Relaxed structures from a DFT study of interstitial Ti at the 90° Shockley partial in Si (Fd-3m)

They can include metastable forms and reference structures, such as a clean host or a free molecule. Learned potentials proposed many of the starting structures, and made any amorphous part.

The defect in the dipole's cell (Si576Ti, charge +1, net moment 3 μB), relaxed in r2SCAN:
577
Lattice="18.8602 -18.9094 0.0129 21.0645 18.9094 -0.0214 0 0 15.3992" pbc="T T T"
Si 19.641 -16.149 0.018
Si 21.829 -15.348 0.019
Si 15.071 -12.994 0.014
Si 21.736 -12.992 0.015
Si 17.292 -12.201 0.017
Si 23.921 -12.164 0.014
Si 10.55 -9.863 0.016
Si 17.26 -9.836 0.013
Si 23.894 -9.822 0.012
Si 19.485 -9.052 0.013
Si 19.512 -6.692 0.014
Si 26.117 -6.703 0.013
Si 8.261 -5.883 0.01
Si 15.069 -5.896 0.006
Si 21.738 -5.9 0.015
Si 28.325 -5.922 0.048
Si 28.378 -3.582 0.037
Si 15.167 -3.53 0.005
Si 21.848 -3.541 0.01
Si 3.683 -2.757 0.019
Si 17.44 -2.756 0.006
Si 24.082 -2.749 0.004
Si 17.737 -0.406 0.014
Si 1.084 0.398 0.029
Si 19.975 0.399 -0.004
Si 20.259 2.748 0.007
Si 34.017 2.709 0.013
Si 7.339 2.789 0.003
Si 13.744 2.893 0.018
Si 29.33 3.435 0.047
Si 22.509 3.545 0.006
Si 15.954 3.602 0.008
Si 36.227 3.551 0.004
Si 29.362 5.832 0.021
Si 16.018 5.937 0.01
Si 22.618 5.903 0.004
Si 31.61 6.645 -0.002
Si 18.228 6.709 0.003
Si 24.862 6.679 0.006
Si 24.895 9.046 0.003
Si 11.64 9.054 -0.003
Si 18.253 9.055 0.005
Si 13.851 9.798 0.027
Si 20.46 9.849 -0.002
Si 27.13 9.829 0.014
Si 20.429 12.204 -0.004
Si 27.105 12.204 0.001
Si 16.047 12.948 -0.011
Si 22.637 12.996 -0.005
Si 22.54 15.355 -0.008
Si 18.111 16.137 -0.012
Si 3.349 -0.398 0.081
Si 7.63 0.426 0.072
Si 13.87 12.128 0.129
Si 30.587 -2.851 0.154
Si 13.348 0.612 0.264
Si 31.137 -0.607 0.667
Si 11.135 0.615 1.255
Si 33.343 -0.603 1.661
Si 11.72 -3.424 1.806
Si 10.578 2.866 1.761
Si 16.325 -16.144 1.941
Si 18.526 -15.343 1.944
Si 18.422 -12.987 1.939
Si 25.022 -12.961 1.925
Si 13.897 -12.253 1.938
Si 20.629 -12.198 1.938
Si 13.892 -9.861 1.93
Si 20.595 -9.842 1.935
Si 27.183 -9.823 1.912
Si 16.132 -9.062 1.94
Si 29.4 -9.098 1.93
Si 9.432 -9.04 1.942
Si 22.803 -9.042 1.937
Si 29.394 -6.78 1.945
Si 16.164 -6.685 1.942
Si 22.827 -6.692 1.936
Si 9.436 -6.636 1.93
Si 18.41 -5.906 1.94
Si 25.04 -5.907 1.934
Si 11.687 -5.823 1.869
Si 25.135 -3.556 1.93
Si 4.837 -3.534 1.948
Si 18.515 -3.543 1.941
Si 33.751 -2.893 1.926
Si 14.056 -2.701 1.909
Si 20.766 -2.75 1.932
Si 21.041 -0.398 1.915
Si 27.607 -0.423 1.888
Si 23.311 0.394 1.868
Si 37.711 0.405 1.913
Si 23.619 2.743 1.92
Si 4.075 2.76 1.934
Si 16.967 2.754 1.937
Si 32.733 3.388 1.929
Si 19.193 3.546 1.934
Si 25.911 3.496 1.918
Si 6.226 3.606 1.906
Si 12.712 3.727 1.923
Si 32.721 5.803 1.92
Si 19.299 5.901 1.929
Si 25.988 5.872 1.922
Si 12.735 6.034 1.934
Si 14.952 6.73 1.937
Si 21.523 6.698 1.928
Si 8.34 6.764 1.865
Si 28.268 9.03 1.937
Si 21.559 9.057 1.926
Si 17.158 9.846 1.929
Si 23.783 9.847 1.925
Si 17.13 12.189 1.932
Si 23.76 12.211 1.922
Si 19.32 12.991 1.923
Si 25.983 13.009 1.926
Si 19.216 15.341 1.913
Si 21.401 16.145 1.915
Si 21.083 18.503 1.925
Si 31.581 -6.003 2.04
Si 27.35 -2.78 1.961
Si 7.059 -2.706 1.956
Si 14.529 -0.373 2.01
Si 4.48 0.414 2
Si 16.746 0.401 1.962
Si 30.384 2.649 2.03
Si 28.251 6.631 1.96
Si 14.961 9.056 1.951
Si 31.576 -3.68 2.085
Si 6.793 -0.34 2.107
Si 29.805 0.344 2.323
Si 11.234 -0.342 3.463
Si 34.254 0.34 3.676
Si 9.468 3.681 3.696
Si 26.085 -9.07 3.842
Si 12.776 -9.03 3.847
Si 12.791 -6.631 3.825
Si 24.07 -2.756 3.849
Si 10.659 -2.649 3.754
Si 24.291 -0.402 3.826
Si 36.567 -0.414 3.782
Si 1.105 0.406 3.845
Si 26.508 0.376 3.778
Si 33.987 2.706 3.826
Si 13.685 2.781 3.829
Si 22.522 3.542 3.845
Si 36.211 3.534 3.835
Si 22.63 5.906 3.847
Si 9.449 6.006 3.766
Si 24.876 6.687 3.844
Si 18.243 9.036 3.849
Si 24.912 9.062 3.845
Si 20.423 12.194 3.846
Si 27.149 12.253 3.846
Si 22.628 12.987 3.845
Si 22.524 15.343 3.839
Si 18.113 16.149 3.835
Si 19.648 -16.145 3.868
Si 21.833 -15.342 3.87
Si 15.064 -13.01 3.858
Si 21.733 -12.992 3.863
Si 17.288 -12.213 3.861
Si 23.925 -12.195 3.859
Si 10.548 -9.87 3.863
Si 23.887 -9.852 3.858
Si 17.261 -9.848 3.86
Si 19.486 -9.06 3.86
Si 19.517 -6.7 3.859
Si 26.087 -6.743 3.854
Si 28.3 -6.038 3.861
Si 15.052 -5.869 3.865
Si 21.74 -5.903 3.859
Si 8.324 -5.803 3.864
Si 28.329 -3.731 3.862
Si 34.822 -3.608 3.876
Si 15.126 -3.492 3.87
Si 21.845 -3.549 3.853
Si 8.312 -3.388 3.854
Si 3.659 -2.765 3.863
Si 17.419 -2.742 3.867
Si 3.336 -0.405 3.87
Si 17.721 -0.393 3.923
Si 13.43 0.424 3.902
Si 19.992 0.398 3.874
Si 20.272 2.749 3.855
Si 26.984 2.703 3.877
Si 7.294 2.892 3.857
Si 15.902 3.55 3.858
Si 29.356 5.823 3.915
Si 15.997 5.901 3.86
Si 31.608 6.636 3.853
Si 18.211 6.686 3.853
Si 11.641 6.771 3.854
Si 11.637 9.09 3.861
Si 13.855 9.811 3.877
Si 20.45 9.838 3.851
Si 27.152 9.861 3.854
Si 13.85 12.134 3.907
Si 16.025 12.96 3.86
Si 30.461 -2.863 4.017
Si 29.322 3.424 3.978
Si 7.704 0.602 4.123
Si 29.906 -0.613 4.53
Si 9.907 0.606 5.124
Si 27.691 -0.609 5.522
Si 10.445 2.85 5.629
Si 11.71 -3.434 5.739
Si 33.415 -0.426 5.711
Si 37.7 0.398 5.701
Si 8.355 6.746 5.716
Si 21.105 18.511 5.741
Si 16.301 -16.153 5.785
Si 18.509 -15.355 5.791
Si 18.412 -12.997 5.79
Si 25.021 -12.945 5.797
Si 13.941 -12.205 5.783
Si 20.621 -12.208 5.789
Si 20.585 -9.852 5.787
Si 13.914 -9.83 5.77
Si 27.191 -9.831 5.761
Si 22.793 -9.06 5.781
Si 29.396 -9.066 5.796
Si 9.43 -9.047 5.789
Si 16.149 -9.047 5.782
Si 16.178 -6.68 5.779
Si 22.812 -6.714 5.784
Si 29.391 -6.745 5.806
Si 9.435 -6.645 5.786
Si 31.59 -5.992 5.82
Si 18.421 -5.904 5.782
Si 25.022 -5.941 5.777
Si 11.681 -5.831 5.763
Si 4.821 -3.551 5.78
Si 25.084 -3.607 5.778
Si 18.529 -3.546 5.78
Si 27.292 -2.891 5.761
Si 33.709 -2.788 5.778
Si 7.029 -2.708 5.771
Si 14.017 -2.696 5.819
Si 20.778 -2.749 5.779
Si 21.061 -0.4 5.791
Si 4.319 0.408 5.821
Si 16.587 0.406 5.846
Si 23.299 0.407 5.772
Si 16.955 2.747 5.785
Si 4.079 2.772 5.783
Si 23.599 2.756 5.78
Si 19.189 3.539 5.777
Si 25.872 3.532 5.779
Si 32.859 3.51 5.784
Si 6.236 3.629 5.801
Si 12.658 3.582 5.756
Si 12.703 5.928 5.764
Si 19.298 5.898 5.777
Si 25.973 5.897 5.779
Si 32.784 5.883 5.774
Si 14.917 6.688 5.784
Si 21.525 6.689 5.773
Si 28.229 6.666 5.809
Si 14.944 9.027 5.792
Si 21.559 9.049 5.773
Si 28.259 9.051 5.786
Si 17.15 9.814 5.775
Si 23.783 9.835 5.772
Si 17.136 12.155 5.763
Si 23.755 12.2 5.768
Si 19.317 12.99 5.768
Si 25.976 12.994 5.77
Si 19.222 15.347 5.761
Si 21.409 16.149 5.764
Si 31.584 -3.672 5.882
Si 6.527 -0.374 5.883
Si 14.265 -0.335 5.948
Si 30.635 2.683 5.886
Si 31.231 0.375 6.172
Si 9.814 -0.374 7.309
Si 26.77 0.34 7.534
Si 10.409 -2.681 7.596
Si 24.449 -0.407 7.639
Si 34.522 0.377 7.596
Si 9.464 3.673 7.588
Si 9.44 5.996 7.642
Si 19.641 -16.149 7.717
Si 21.829 -15.348 7.719
Si 15.072 -12.994 7.713
Si 21.737 -12.991 7.714
Si 17.293 -12.201 7.716
Si 23.922 -12.162 7.713
Si 10.55 -9.863 7.716
Si 17.26 -9.836 7.713
Si 23.896 -9.821 7.709
Si 12.785 -9.051 7.697
Si 19.486 -9.052 7.712
Si 26.104 -9.039 7.685
Si 12.814 -6.666 7.675
Si 19.514 -6.691 7.712
Si 26.125 -6.701 7.699
Si 8.261 -5.883 7.71
Si 15.069 -5.896 7.706
Si 21.74 -5.9 7.706
Si 28.334 -5.918 7.72
Si 28.38 -3.578 7.719
Si 34.82 -3.628 7.673
Si 8.186 -3.51 7.698
Si 15.167 -3.53 7.705
Si 21.848 -3.541 7.709
Si 3.683 -2.756 7.719
Si 17.44 -2.756 7.705
Si 24.082 -2.749 7.698
Si 17.737 -0.407 7.713
Si 36.73 -0.407 7.66
Si 1.084 0.398 7.728
Si 19.975 0.399 7.695
Si 20.26 2.748 7.706
Si 27.023 2.699 7.665
Si 34.018 2.71 7.71
Si 7.339 2.79 7.701
Si 13.744 2.893 7.717
Si 29.332 3.434 7.743
Si 22.509 3.545 7.705
Si 15.954 3.602 7.707
Si 36.228 3.552 7.703
Si 29.363 5.832 7.72
Si 16.019 5.936 7.708
Si 22.619 5.903 7.704
Si 31.61 6.645 7.698
Si 11.644 6.737 7.685
Si 18.228 6.709 7.703
Si 24.863 6.679 7.706
Si 24.895 9.046 7.703
Si 11.638 9.061 7.692
Si 18.253 9.055 7.704
Si 13.851 9.799 7.723
Si 20.46 9.849 7.698
Si 27.13 9.829 7.713
Si 13.873 12.131 7.679
Si 20.429 12.205 7.694
Si 27.105 12.204 7.701
Si 16.053 12.949 7.683
Si 22.637 12.996 7.694
Si 22.54 15.355 7.691
Si 18.116 16.138 7.685
Si 30.589 -2.848 7.833
Si 3.349 -0.397 7.78
Si 7.63 0.427 7.771
Si 13.348 0.611 7.963
Si 31.141 -0.61 8.357
Si 11.135 0.615 8.955
Si 33.347 -0.601 9.355
Si 11.72 -3.424 9.506
Si 10.578 2.866 9.46
Si 16.325 -16.144 9.64
Si 18.526 -15.344 9.643
Si 18.422 -12.987 9.638
Si 25.023 -12.96 9.623
Si 13.898 -12.253 9.637
Si 20.629 -12.198 9.637
Si 13.892 -9.861 9.629
Si 20.594 -9.842 9.634
Si 27.186 -9.822 9.605
Si 16.132 -9.062 9.639
Si 29.406 -9.1 9.635
Si 9.432 -9.04 9.642
Si 22.802 -9.044 9.634
Si 29.389 -6.78 9.62
Si 16.165 -6.685 9.642
Si 22.822 -6.693 9.631
Si 9.436 -6.636 9.63
Si 31.663 -6.054 9.627
Si 18.411 -5.906 9.638
Si 25.034 -5.901 9.611
Si 11.687 -5.823 9.569
Si 25.134 -3.55 9.627
Si 4.836 -3.534 9.648
Si 18.516 -3.543 9.641
Si 33.78 -2.886 9.624
Si 27.348 -2.77 9.634
Si 14.056 -2.701 9.608
Si 20.766 -2.75 9.631
Si 21.043 -0.398 9.613
Si 27.606 -0.415 9.579
Si 23.314 0.393 9.562
Si 37.713 0.406 9.612
Si 23.62 2.742 9.618
Si 4.075 2.76 9.634
Si 16.968 2.754 9.637
Si 32.736 3.389 9.627
Si 19.193 3.546 9.633
Si 25.913 3.493 9.614
Si 6.227 3.607 9.605
Si 12.712 3.727 9.622
Si 32.722 5.804 9.619
Si 19.299 5.901 9.629
Si 25.989 5.869 9.62
Si 12.736 6.034 9.631
Si 14.952 6.73 9.634
Si 21.523 6.698 9.628
Si 8.342 6.764 9.563
Si 28.268 9.03 9.637
Si 14.963 9.057 9.645
Si 21.559 9.057 9.626
Si 17.159 9.845 9.629
Si 23.783 9.847 9.625
Si 17.13 12.187 9.627
Si 23.759 12.211 9.622
Si 19.32 12.99 9.621
Si 25.982 13.009 9.625
Si 19.218 15.34 9.611
Si 21.402 16.145 9.614
Si 21.084 18.503 9.624
Si 7.059 -2.706 9.656
Si 14.529 -0.373 9.71
Si 4.48 0.414 9.7
Si 16.747 0.401 9.661
Si 30.387 2.651 9.728
Si 28.251 6.63 9.659
Si 31.599 -3.64 9.757
Si 6.793 -0.34 9.806
Si 29.805 0.345 10.012
Si 11.234 -0.342 11.162
Si 34.256 0.338 11.375
Si 9.468 3.68 11.396
Si 26.082 -9.098 11.542
Si 12.776 -9.031 11.546
Si 12.792 -6.631 11.524
Si 24.07 -2.755 11.548
Si 10.659 -2.649 11.454
Si 24.286 -0.401 11.524
Si 36.57 -0.414 11.482
Si 1.104 0.405 11.545
Si 26.503 0.377 11.473
Si 33.987 2.705 11.526
Si 13.685 2.781 11.528
Si 22.523 3.542 11.544
Si 36.212 3.533 11.535
Si 22.63 5.905 11.547
Si 9.448 6.005 11.466
Si 24.876 6.685 11.543
Si 18.243 9.036 11.55
Si 24.912 9.06 11.544
Si 20.42 12.194 11.547
Si 27.148 12.252 11.546
Si 22.626 12.986 11.545
Si 22.522 15.342 11.539
Si 18.12 16.15 11.536
Si 19.646 -16.147 11.568
Si 21.832 -15.344 11.57
Si 15.064 -13.01 11.557
Si 21.73 -12.995 11.563
Si 17.288 -12.213 11.561
Si 23.922 -12.202 11.559
Si 10.548 -9.87 11.562
Si 23.877 -9.861 11.557
Si 17.261 -9.849 11.559
Si 19.486 -9.061 11.559
Si 26.005 -6.772 11.556
Si 19.516 -6.701 11.558
Si 28.191 -6.064 11.566
Si 15.053 -5.869 11.564
Si 21.74 -5.903 11.557
Si 8.324 -5.803 11.563
Ti 30.505 -5.238 11.623
Si 28.281 -3.707 11.551
Si 34.831 -3.606 11.578
Si 15.126 -3.492 11.57
Si 21.844 -3.549 11.552
Si 8.311 -3.388 11.554
Si 3.658 -2.766 11.563
Si 17.419 -2.742 11.567
Si 3.336 -0.406 11.569
Si 17.722 -0.393 11.622
Si 13.43 0.424 11.601
Si 19.993 0.398 11.572
Si 20.272 2.749 11.555
Si 26.984 2.703 11.576
Si 7.294 2.891 11.557
Si 15.902 3.551 11.557
Si 29.357 5.823 11.614
Si 15.996 5.902 11.559
Si 31.609 6.635 11.553
Si 18.21 6.686 11.552
Si 11.642 6.765 11.553
Si 11.639 9.084 11.561
Si 13.856 9.796 11.575
Si 20.45 9.838 11.551
Si 27.152 9.86 11.554
Si 13.885 12.112 11.611
Si 16.042 12.966 11.562
Si 30.471 -2.761 11.706
Si 29.323 3.423 11.676
Si 7.704 0.602 11.823
Si 29.869 -0.551 12.255
Si 9.907 0.606 12.824
Si 27.662 -0.6 13.238
Si 10.445 2.85 13.329
Si 11.71 -3.434 13.439
Si 33.418 -0.427 13.41
Si 37.699 0.398 13.403
Si 8.354 6.74 13.417
Si 21.105 18.51 13.441
Si 16.3 -16.153 13.485
Si 18.508 -15.356 13.491
Si 18.411 -12.998 13.49
Si 25.019 -12.948 13.498
Si 13.941 -12.205 13.482
Si 20.62 -12.209 13.489
Si 20.583 -9.854 13.487
Si 13.914 -9.83 13.47
Si 27.188 -9.837 13.467
Si 22.791 -9.062 13.483
Si 29.398 -9.086 13.494
Si 9.43 -9.047 13.489
Si 16.149 -9.047 13.482
Si 29.368 -6.772 13.549
Si 16.178 -6.68 13.478
Si 22.801 -6.716 13.488
Si 9.434 -6.646 13.485
Si 18.422 -5.905 13.482
Si 25.008 -5.936 13.5
Si 11.681 -5.831 13.463
Si 4.82 -3.551 13.479
Si 25.083 -3.602 13.479
Si 18.53 -3.546 13.48
Si 27.293 -2.887 13.481
Si 33.72 -2.788 13.476
Si 7.029 -2.709 13.47
Si 14.017 -2.695 13.518
Si 20.779 -2.749 13.48
Si 21.06 -0.4 13.491
Si 4.318 0.407 13.521
Si 16.588 0.407 13.546
Si 23.298 0.407 13.473
Si 16.955 2.748 13.485
Si 4.078 2.771 13.483
Si 23.598 2.755 13.48
Si 19.189 3.539 13.476
Si 25.872 3.531 13.48
Si 32.861 3.51 13.484
Si 6.235 3.627 13.501
Si 12.658 3.581 13.455
Si 12.704 5.926 13.464
Si 19.297 5.898 13.476
Si 25.973 5.896 13.479
Si 32.784 5.884 13.473
Si 14.917 6.688 13.484
Si 21.525 6.689 13.473
Si 28.229 6.665 13.508
Si 14.945 9.027 13.497
Si 21.559 9.048 13.473
Si 28.259 9.05 13.486
Si 17.15 9.813 13.475
Si 23.783 9.834 13.471
Si 17.135 12.154 13.471
Si 23.754 12.199 13.467
Si 19.316 12.989 13.471
Si 25.975 12.994 13.469
Si 19.222 15.346 13.465
Si 21.409 16.148 13.466
Si 31.648 -6.05 13.639
Si 31.598 -3.665 13.607
Si 6.527 -0.375 13.583
Si 14.265 -0.334 13.647
Si 30.635 2.688 13.589
Si 31.24 0.382 13.889
Si 9.814 -0.374 15.009
Si 10.409 -2.682 15.296
Si 24.441 -0.406 15.344
Si 26.758 0.344 15.252
Si 34.519 0.374 15.3
Si 9.464 3.672 15.288
Si 9.44 5.994 15.344
Si 12.785 -9.051 15.397
Si 26.102 -9.042 15.391
Si 12.814 -6.666 15.374
Si 34.814 -3.628 15.384
Si 8.186 -3.51 15.398
Si 36.728 -0.408 15.361
Si 27.021 2.702 15.369
Si 11.645 6.732 15.385
